Relaxed structures: P63/mmc AgCoO2(0001) on Pnma TlF3(010)

4 cells of AgCoO2(0001) on 1 of TlF3(010), with [1-100] along [001]; the film is strained by +4.8% and −5.0% in the plane and +0.4% along its normal. The learned potential PET-MAD placed the film on the substrate, for up to three pairs of terminations. DFT then relaxed up to 6 Å on each side of the interface, with the rest of the substrate held and the rest of the film rigid, and the same atoms of each slab alone.

The interface (16 Ag, 16 Co, 36 F, 32 O and 12 Tl atoms), relaxed in r2SCAN+rVV10:
112
Lattice="4.6944 0 0 0 5.9788 0 0 0 60.48" pbc="T T F"
F 3.861 0.972 7.585
F 3.186 3.962 7.582
F 1.648 0.248 8.698
F 0.702 3.237 8.704
Tl 2.62 2.244 8.85
Tl 4.426 5.232 8.852
F 3.937 0.983 10.186
F 3.105 3.977 10.185
F 1.609 2.034 11.05
F 0.74 5.021 11.05
Tl 0.202 0.774 12.349
Tl 2.146 3.764 12.349
F 4.123 2.785 12.365
F 2.919 5.774 12.366
F 1.638 2.001 13.625
F 0.709 4.99 13.625
F 3.986 0.988 14.544
F 3.056 3.978 14.544
F 1.782 0.183 15.823
Tl 2.546 2.21 15.823
F 0.565 3.172 15.823
Tl 4.495 5.199 15.823
F 3.986 0.988 17.103
F 3.056 3.978 17.103
F 1.638 2.001 18.022
F 0.709 4.99 18.022
Tl 0.199 0.78 19.302
F 4.129 2.807 19.302
Tl 2.148 3.769 19.302
F 2.912 5.796 19.302
F 1.638 2.001 20.582
F 0.709 4.99 20.582
F 3.986 0.988 21.5
F 3.056 3.978 21.5
Tl 2.548 2.188 22.744
Tl 4.489 5.177 22.741
F 1.768 0.155 22.84
F 0.574 3.143 22.836
F 3.952 0.944 24.12
F 3.081 3.933 24.12
F 1.658 1.946 25.018
F 0.671 4.928 25.006
Tl 0.242 0.77 26.223
Tl 2.097 3.777 26.222
F 4.043 2.817 26.621
F 2.969 5.827 26.613
F 1.554 2.083 27.701
F 0.777 5.049 27.695
Ag 2.603 0.492 28.996
Ag 4.457 3.296 29.01
O 1.042 1.25 30.877
O 3.398 2.738 30.875
O 1.029 4.227 30.884
O 3.385 5.742 30.884
Co 4.142 1.248 31.821
Co 1.784 2.74 31.807
Co 4.133 4.238 31.831
Co 1.779 5.729 31.824
O 2.531 1.247 32.789
O 0.185 2.745 32.788
O 2.523 4.235 32.79
O 0.177 5.733 32.79
Ag 2.543 1.251 34.886
Ag 0.196 2.745 34.886
Ag 2.543 4.24 34.886
Ag 0.196 5.735 34.886
O 2.525 1.252 36.995
O 0.178 2.747 36.995
O 2.525 4.242 36.995
O 0.178 5.736 36.995
Co 4.131 1.253 37.959
Co 1.784 2.748 37.959
Co 4.131 4.242 37.959
Co 1.784 5.737 37.959
O 1.042 1.253 38.923
O 3.389 2.748 38.923
O 1.042 4.242 38.923
O 3.389 5.737 38.923
Ag 1.026 1.255 41.031
Ag 3.374 2.75 41.031
Ag 1.026 4.245 41.031
Ag 3.374 5.739 41.031
O 1.044 1.255 43.138
O 3.392 2.749 43.138
O 1.044 4.244 43.138
O 3.392 5.739 43.138
Co 4.132 1.254 44.102
Co 1.785 2.749 44.102
Co 4.132 4.243 44.102
Co 1.785 5.738 44.102
O 2.526 1.253 45.065
O 0.179 2.748 45.065
O 2.526 4.242 45.065
O 0.179 5.737 45.065
Ag 2.543 1.251 47.174
Ag 0.196 2.745 47.174
Ag 2.543 4.24 47.174
Ag 0.196 5.735 47.174
O 2.547 1.25 49.267
O 0.176 2.745 49.284
O 2.547 4.24 49.267
O 0.176 5.735 49.284
Co 4.146 1.251 50.248
Co 1.794 2.746 50.202
Co 4.146 4.24 50.248
Co 1.794 5.735 50.202
O 1.081 1.251 51.158
O 3.374 2.745 51.199
O 1.081 4.241 51.158
O 3.374 5.735 51.199
Ag 2.556 1.264 52.886
Ag 2.556 4.254 52.886

The strained slab of P63/mmc AgCoO2(0001) alone (16 Ag, 16 Co and 32 O atoms), relaxed in r2SCAN+rVV10:
64
Lattice="4.6944 0 0 0 5.9788 0 0 0 38.4" pbc="T T F"
Ag 2.696 1.196 7.306
Ag 0.349 2.816 7.306
O 1.024 4.218 9.038
O 3.372 5.772 9.038
O 1.03 1.282 9.059
O 3.377 2.73 9.059
Co 4.119 1.25 10.02
Co 1.772 2.762 10.019
Co 4.122 4.256 9.984
Co 1.775 5.734 9.984
O 2.513 1.244 10.973
O 0.165 2.767 10.973
O 2.516 4.261 10.956
O 0.169 5.73 10.956
Ag 2.519 1.258 13.069
Ag 0.172 2.753 13.069
Ag 2.519 4.247 13.069
Ag 0.172 5.742 13.069
O 2.502 1.26 15.178
O 0.154 2.755 15.178
O 2.502 4.249 15.178
O 0.154 5.744 15.178
Co 4.108 1.26 16.142
Co 1.761 2.755 16.142
Co 4.108 4.25 16.142
Co 1.761 5.745 16.142
O 1.019 1.26 17.106
O 3.366 2.755 17.106
O 1.019 4.25 17.106
O 3.366 5.744 17.106
Ag 1.003 1.263 19.214
Ag 3.35 2.757 19.214
Ag 1.003 4.252 19.214
Ag 3.35 5.747 19.214
O 1.021 1.262 21.321
O 3.368 2.757 21.321
O 1.021 4.252 21.321
O 3.368 5.746 21.321
Co 4.109 1.261 22.285
Co 1.762 2.756 22.285
Co 4.109 4.251 22.285
Co 1.762 5.745 22.285
O 2.503 1.26 23.248
O 0.155 2.755 23.248
O 2.503 4.25 23.248
O 0.155 5.745 23.248
Ag 2.519 1.258 25.357
Ag 0.172 2.753 25.357
Ag 2.519 4.247 25.357
Ag 0.172 5.742 25.357
O 2.524 1.258 27.45
O 2.524 4.247 27.45
O 0.153 2.753 27.467
O 0.153 5.742 27.467
Co 4.123 1.258 28.431
Co 1.77 2.753 28.385
Co 4.123 4.248 28.431
Co 1.77 5.743 28.385
O 1.057 1.259 29.341
O 1.057 4.248 29.341
O 3.351 2.753 29.382
O 3.351 5.742 29.382
Ag 2.533 1.272 31.069
Ag 2.533 4.261 31.069
